Relaxed structures: amorphous Fe56Ni33Ta11

A learned potential made each cell by melting and quenching, and DFT then relaxed it at 0 K.

A cell of the glass, with its volume free (Fe54Ni32Ta10), relaxed in r2SCAN:
96
Lattice="10.5422 0 0 0 10.5422 0 0 0 10.5422" pbc="T T T"
Ni 8.637 5.55 0.082
Fe 1.297 5.699 0.105
Ni 10.23 9.591 0.211
Ni 5.429 6.023 0.376
Fe 6.404 3.884 0.619
Ta 3.412 4.106 0.586
Ni 7.89 10.035 0.788
Fe 10.146 1.612 0.984
Fe 2.561 1.774 1.078
Fe 3.255 6.808 1.243
Fe 7.374 1.716 1.332
Fe 1.508 10.334 1.396
Fe 5.313 0.226 1.505
Fe 8.707 7.975 1.575
Ni 6.156 8.509 1.606
Ni 1.029 3.642 1.687
Fe 3.548 9.093 1.726
Fe 8.956 3.687 1.849
Fe 7.235 5.867 2.021
Ni 0.985 7.991 1.996
Ta 10.219 5.873 2.087
Ni 4.766 2.379 2.323
Fe 9.842 10.196 2.447
Ni 4.734 4.8 2.554
Ni 2.186 5.482 2.733
Fe 6.859 3.595 3.009
Fe 4.985 7.01 2.973
Fe 0.679 1.594 3.14
Ni 3.026 0.624 3.159
Fe 7.603 10.066 3.162
Fe 8.805 1.999 3.52
Ta 2.788 3.21 3.615
Fe 7.163 7.6 3.707
Ni 2.939 7.71 3.726
Fe 1.393 9.564 3.786
Ta 5.077 9.611 3.822
Ni 0.338 3.988 3.884
Ni 6.303 1.406 4.005
Ta 9.534 8.231 4.207
Ta 8.839 5.279 4.408
Ni 6.268 5.492 4.448
Fe 0.875 6.521 4.374
Fe 5.074 3.454 4.688
Ni 9.97 0.175 4.824
Ni 3.577 5.403 4.812
Fe 4.088 1.308 5.127
Fe 7.497 3.34 5.345
Fe 1.589 1.285 5.388
Ni 7.1 9.189 5.43
Fe 3.117 9.618 5.478
Fe 7.95 0.934 5.61
Fe 9.965 2.731 5.62
Ta 5.026 7.43 5.727
Fe 2.322 7.288 6.043
Fe 1.177 4.805 6.172
Fe 7.621 6.933 6.212
Fe 0.866 9.164 6.187
Fe 5.28 10.203 6.432
Fe 10.218 6.824 6.477
Ni 5.946 2.143 6.664
Ta 3.396 3.134 6.713
Fe 5.875 4.735 6.659
Fe 8.951 8.973 6.758
Ni 8.707 4.868 6.899
Fe 3.649 5.738 7.209
Ta 10.096 0.636 7.389
Fe 2.394 0.425 7.522
Ni 0.906 2.72 7.599
Fe 8.391 2.653 7.598
Fe 7.321 0.327 7.754
Fe 6.484 8.606 7.916
Ta 3.505 8.661 8.024
Fe 1.413 6.791 8.212
Fe 4.655 1.002 8.256
Ni 5.608 6.547 8.402
Fe 8.699 6.937 8.413
Ni 0.425 8.942 8.467
Ni 2.221 4.491 8.622
Fe 10.304 4.896 8.637
Fe 7.211 4.843 8.834
Ni 4.768 4.063 8.901
Fe 8.604 9.233 9.118
Fe 2.839 2.273 9.174
Fe 6.652 2.312 9.174
Fe 3.472 6.333 9.49
Fe 1.019 0.682 9.638
Ni 8.801 0.984 9.642
Ni 6.102 10.262 9.763
Ni 0.773 3.154 10.01
Fe 8.837 3.272 10.033
Ni 3.431 10.448 10.086
Ni 10.207 7.307 10.191
Fe 7.146 7.554 10.22
Ni 4.682 8.281 10.224
Fe 1.968 8.404 10.279
Ni 4.835 1.977 10.513

A cell of the glass, with its volume free (Fe56Ni33Ta12), relaxed in r2SCAN:
101
Lattice="10.7288 0 0 0 10.7288 0 0 0 10.7288" pbc="T T T"
Fe 8.905 8.781 0.132
Ni 3.378 6.768 0.34
Ta 2.229 0.744 0.422
Fe 6.485 1.843 0.592
Fe 4.324 2.804 0.57
Ta 6.415 9.76 0.579
Ta 2.165 4.043 0.753
Fe 4.966 5.124 1.126
Ni 0.888 6.07 1.178
Fe 10.384 10.668 1.333
Ni 8.984 2.234 1.532
Fe 7.36 3.982 1.475
Ta 7.414 6.554 1.482
Fe 1.016 8.576 1.619
Fe 4.672 0.7 1.943
Fe 9.707 7.296 1.855
Fe 5.132 7.524 1.896
Fe 3.444 9.277 1.887
Ni 0.609 2.294 2.121
Ni 9.933 4.415 2.077
Ni 8.166 9.124 2.38
Ni 7.305 0.721 2.508
Fe 2.76 6.66 2.547
Ni 2.965 2.224 2.574
Ni 1.579 0.113 2.782
Fe 5.585 2.844 2.821
Fe 3.709 4.509 3.125
Fe 5.743 9.618 3.113
Fe 1.264 4.505 3.242
Fe 6.054 5.151 3.458
Ni 0.435 6.719 3.532
Ni 10.427 9.219 3.499
Ta 9.721 0.84 3.614
Ni 7.863 2.958 3.678
Ni 2.019 8.674 3.88
Ta 8.669 5.358 4.002
Fe 6.584 7.548 4.111
Fe 4.209 7.955 4.134
Ni 10.253 3.196 4.312
Fe 8.896 7.772 4.33
Ta 3.552 0.009 4.361
Fe 1.561 2.01 4.47
Ni 7.708 9.995 4.499
Fe 6.043 1.014 4.556
Fe 4.129 2.53 4.838
Ni 2.475 6.524 4.952
Ni 1.021 10.437 5.129
Ni 2.471 4.158 5.218
Ni 4.547 5.239 5.327
Fe 0.334 5.313 5.529
Fe 8.296 1.544 5.552
Fe 5.493 9.493 5.6
Ta 6.313 3.444 5.831
Ta 0.45 7.878 5.807
Ni 6.859 5.852 5.854
Fe 9.435 9.955 6.024
Fe 9.092 3.943 6.201
Ni 10.549 1.477 6.26
Fe 4.884 7.3 6.432
Fe 7.538 8.322 6.379
Ni 9.012 6.459 6.497
Fe 3.02 9.005 6.451
Fe 2.38 1.176 6.643
Fe 1.027 3.407 6.794
Fe 7.247 10.636 6.909
Ta 4.848 0.934 7.072
Fe 3.758 3.455 7.148
Fe 2.523 5.672 7.263
Fe 0.712 10.102 7.393
Ni 7.66 2.295 7.612
Ni 5.28 5.216 7.679
Fe 10.586 5.644 7.983
Fe 7.9 4.745 8.113
Fe 6.747 6.971 8.114
Fe 1.441 7.955 8.148
Fe 9.641 8.36 8.061
Ni 5.34 9.244 8.122
Fe 9.264 0.493 8.331
Fe 9.849 3.062 8.291
Ni 0.92 1.406 8.589
Fe 2.815 10.277 8.609
Fe 3.838 7.364 8.729
Fe 7.588 9.181 8.948
Ta 5.666 3.017 8.983
Fe 6.8 0.7 9.133
Fe 3.041 2.247 9.091
Ni 1.268 3.875 9.097
Ni 3.802 4.736 9.569
Ni 1.735 6.071 9.593
Ni 8.428 6.76 9.706
Fe 0.174 10.023 9.778
Ni 8.167 2.839 9.947
Fe 4.642 0.64 9.998
Fe 6.658 5.05 10.111
Fe 10.684 7.424 10.145
Fe 5.835 7.31 10.259
Ni 2.025 8.639 10.308
Ni 4.229 9.09 10.41
Fe 10.625 2.093 10.534
Ta 9.74 4.806 10.452
Fe 8.573 0.465 10.686

A cell of the glass, with its volume free (Fe55Ni32Ta10), relaxed in r2SCAN:
97
Lattice="10.596 0 0 0 10.596 0 0 0 10.596" pbc="T T T"
Ni 1.74 3.699 0.305
Fe 5.893 8.885 0.519
Ni 4.076 4.267 0.584
Ni 7.421 6.839 0.584
Fe 3.174 8.489 0.613
Fe 0.35 5.768 0.664
Fe 9.868 8.156 0.948
Fe 4.24 0.124 1.036
Fe 0.99 9.992 1.049
Fe 9.214 0.278 1.065
Fe 4.704 6.681 1.124
Fe 6.494 4.718 1.306
Ni 8.9 4.514 1.435
Fe 2.301 1.403 1.617
Ni 2.505 5.782 1.579
Ta 10.564 2.59 1.688
Ta 5.187 2.447 1.862
Fe 6.663 0.216 2.086
Ni 7.727 2.37 2.058
Fe 7.795 8.759 2.246
Fe 1.157 7.598 2.339
Fe 9.194 6.541 2.528
Fe 2.694 3.548 2.561
Ni 4.976 8.839 2.635
Ni 2.672 9.721 2.704
Fe 6.436 6.842 2.859
Ni 4.562 5.08 2.987
Fe 0.439 4.969 3.09
Fe 0.445 0.459 3.19
Ni 9.933 8.941 3.211
Ni 4.615 0.563 3.356
Fe 3.31 7.307 3.395
Ni 8.628 0.403 3.488
Ni 9.238 3.13 3.724
Ta 6.817 4.227 3.848
Ni 1.101 2.811 4.219
Ni 4.419 2.901 4.222
Ni 6.745 1.751 4.269
Fe 8.11 7.469 4.45
Fe 2.456 5.191 4.458
Ta 6.52 9.687 4.474
Fe 9.119 5.273 4.738
Fe 0.322 6.997 4.685
Fe 1.315 9.159 4.697
Ni 3.858 9.338 4.734
Ta 2.604 0.97 4.754
Fe 5.3 7.267 4.966
Ta 9.88 1.424 5.395
Fe 9.38 9.276 5.528
Fe 4.669 4.954 5.56
Ni 4.999 0.785 5.707
Ni 2.785 7.488 5.799
Ni 8.189 3.188 5.952
Fe 7.066 5.787 6.017
Ni 2.9 3.292 6.091
Ta 0.331 4.257 6.133
Fe 5.776 2.895 6.343
Fe 7.044 8.252 6.446
Fe 7.615 0.443 6.57
Fe 9.275 6.886 6.624
Ni 2.307 9.893 6.711
Fe 1.368 1.682 6.942
Fe 2.567 5.524 6.973
Ta 4.656 9.188 7.037
Fe 0.596 8.208 7.315
Ni 4.763 6.494 7.385
Ni 10.466 10.55 7.362
Fe 3.591 1.425 7.604
Fe 8.862 4.802 7.634
Ni 6.392 4.635 7.846
Ni 9.949 2.465 7.904
Ni 8.797 8.911 7.891
Fe 5.873 1.155 8.083
Fe 7.61 2.697 8.227
Fe 4.166 3.865 8.214
Ni 2.728 7.713 8.224
Ni 0.73 5.835 8.32
Fe 1.806 3.469 8.513
Fe 6.979 7.011 8.491
Fe 6.639 9.538 8.597
Fe 8.654 0.606 8.919
Ta 2.129 10.195 9.168
Ta 9.371 6.879 9.394
Fe 4.774 7.849 9.411
Ni 4.551 10.32 9.449
Fe 2.91 5.74 9.613
Fe 10.319 9.565 9.609
Fe 10.197 4.067 9.678
Ni 7.826 4.804 9.828
Fe 5.478 5.558 9.764
Ni 0.521 1.533 9.951
Fe 5.884 3.081 9.951
Fe 3.447 2.048 10.057
Fe 1.213 7.728 10.07
Fe 8.078 9.117 10.337
Fe 6.667 0.812 10.452
Fe 8.51 2.541 10.461

A cell of the glass, with its volume free (Fe57Ni34Ta12), relaxed in r2SCAN:
103
Lattice="10.8107 0 0 0 10.8107 0 0 0 10.8107" pbc="T T T"
Ni 9.324 4.162 0.095
Ni 3.498 4.231 0.16
Fe 9.533 10.806 0.238
Ni 2.758 0.156 0.315
Ni 5.773 8.797 0.379
Fe 10.722 2.477 0.63
Ni 7.134 3.164 0.745
Fe 1.059 4.781 0.805
Ni 2.234 2.385 0.874
Ta 9.319 6.519 0.853
Fe 8.107 8.905 0.878
Fe 7.043 0.413 0.977
Ta 4.857 2.066 1.254
Ni 10.448 8.89 1.252
Ta 2.93 6.335 1.515
Fe 0.594 0.377 1.587
Ni 6.784 6.982 1.557
Fe 5.423 4.925 1.81
Fe 2.132 9.068 1.83
Fe 4.554 10.337 1.829
Ni 7.841 4.912 2.245
Ni 0.537 6.945 2.242
Ta 8.871 2.159 2.375
Fe 10.313 4.546 2.542
Fe 4.567 7.878 2.451
Fe 3.389 3.708 2.578
Fe 6.603 9.106 2.718
Fe 2.582 0.756 2.756
Fe 8.868 10.277 2.808
Fe 1.08 2.833 2.99
Ni 6.495 2.933 3.036
Fe 6.477 0.601 3.313
Fe 8.791 7.758 3.306
Fe 1.641 5.302 3.469
Fe 0.278 9.042 3.493
Ni 4.044 5.761 3.844
Fe 10.804 0.679 3.898
Ni 2.406 7.697 3.885
Fe 4.198 1.672 4.14
Ta 6.455 6.555 4.107
Fe 4.467 9.904 4.215
Ni 10.762 6.712 4.45
Ta 8.83 5.017 4.493
Ni 9.917 2.727 4.58
Fe 1.988 10.168 4.732
Ni 8.366 0.855 4.815
Fe 5.489 3.794 4.832
Ni 2.923 3.895 4.934
Fe 7.2 9.356 4.983
Ni 1.748 1.778 5.138
Ni 4.506 7.717 5.17
Fe 0.561 4.292 5.272
Ni 7.629 2.943 5.446
Fe 5.98 1.089 5.637
Ta 9.752 9.794 5.611
Fe 8.605 7.343 5.841
Fe 0.928 8.261 5.911
Ta 2.378 6.241 6.07
Fe 4.804 5.446 6.294
Fe 3.479 0.367 6.412
Fe 7.221 5.174 6.409
Ni 5.408 9.633 6.411
Fe 10.417 1.445 6.501
Fe 3.907 2.692 6.558
Ni 10.611 6.14 6.741
Fe 6.306 7.45 6.815
Ni 3.082 8.875 6.789
Fe 9.397 3.998 6.933
Fe 1.076 10.31 7.355
Ta 7.989 1.406 7.548
Fe 5.975 3.231 7.505
Ni 1.355 4.35 7.48
Fe 1.68 1.935 7.557
Ni 10.109 8.303 7.603
Fe 7.821 9.173 7.552
Ni 5.432 0.644 7.91
Fe 4.045 7.068 8.043
Ni 8.472 6.458 8.142
Fe 3.705 4.492 8.291
Ni 1.52 7.777 8.362
Fe 6.059 5.696 8.466
Fe 9.75 10.669 8.512
Fe 10.287 2.714 8.701
Fe 5.378 9.048 8.686
Ni 3.012 10.446 8.719
Fe 7.909 3.912 8.864
Ta 10.601 5.514 9.137
Ta 3.682 2.012 9.285
Fe 2.427 5.934 9.603
Fe 7.414 10.322 9.611
Fe 0.95 1.086 9.75
Ni 6.367 1.869 9.657
Ni 1.589 3.5 9.665
Fe 7.191 7.639 9.697
Fe 9.492 8.487 9.758
Fe 5.501 3.964 9.984
Ni 0.895 9.611 10.048
Fe 8.64 1.861 10.183
Ni 5.001 0.028 10.283
Ta 3.317 8.555 10.371
Fe 4.905 6.438 10.519
Ni 7.273 5.429 10.602
Fe 0.925 7.336 10.756
